Crystal record: MgGa4As4Se (R3m)

This crystal was modelled from CdAl4As4Se (R3m; itself a constructed crystal) by replacing Cd by Mg, then replacing Al by Ga.

Our DFT code relaxed the cell in HSE06, with our DFT code's soft PAW datasets, plane waves to 420 eV, Gaussian smearing of 0.02 eV. That geometry also served for G0W0@r2SCAN (VASP).

Computing times, on virtual CPUs of a shared AMD EPYC server
Method | k-points | One run
HSE06 (our DFT code) | 7×7×7 | 2 min on 12 CPUs
HSE06 (VASP) | 4×4×4 | not given
r2SCAN (our DFT code) | 7×7×7 | 3.2 min on 1 CPU
TPSS (VASP) | 7×7×7 | not given
M06-SX (VASP) | 4×4×4 | not given
G0W0@r2SCAN (VASP) | 4×4×4 | not given
evGW0@r2SCAN (VASP) | 3×3×3 | not given
One run is the wall time to compute the 10-atom cell from scratch, at fixed geometry with those k-points, plus any analysis of its bands, orbitals and charges, which differs between methods. Semilocal runs correct the energies, forces and stresses of HSE06 (VASP) for a coarse k-mesh, and a single run's time leaves them out.

The G0W0@r2SCAN gap is rough, as its basis and k-mesh aren't fully converged.

Band gap (eV): HSE06 gives 1.09, G0W0@r2SCAN gives 1.35
Formation energy (eV/atom): HSE06 gives −0.612
Volume per atom (Å³): HSE06 gives 23.62

In HSE06 the gap is direct; the valence edge is mainly As p and Ga p; the conduction edge is mainly Ga s and As s. The self-consistent evGW0@r2SCAN in the program VASP gives a band gap of 1.46 eV. vdW-DF3-opt2 typically makes a semiconductor's gap 1.2 eV too narrow. VdW-DF3-opt2 in the program Quantum ESPRESSO disagrees on the band gap, giving 0.18 eV. PBEsol in our DFT code disagrees on the band gap, giving 0.33 eV.

At 0 K, PBEsol in our DFT code finds no imaginary vibration at the zone centre.

{"space_group": "R3m (No. 160, hexagonal axes)", "abc_angstrom": [4.038, 4.038, 50.172], "angles": [90, 90, 120], "sites": [["Ga", "3a", 0, 0, 0.1968], ["Ga", "3a", 0, 0, 0.3995], ["Ga", "3a", 0, 0, 0.5953], ["Ga", "3a", 0, 0, 0.7981], ["As", "3a", 0, 0, 0.05], ["As", "3a", 0, 0, 0.2464], ["As", "3a", 0, 0, 0.449], ["As", "3a", 0, 0, 0.8476], ["Se", "3a", 0, 0, 0.6442], ["Mg", "3a", 0, 0, 0.9986]]}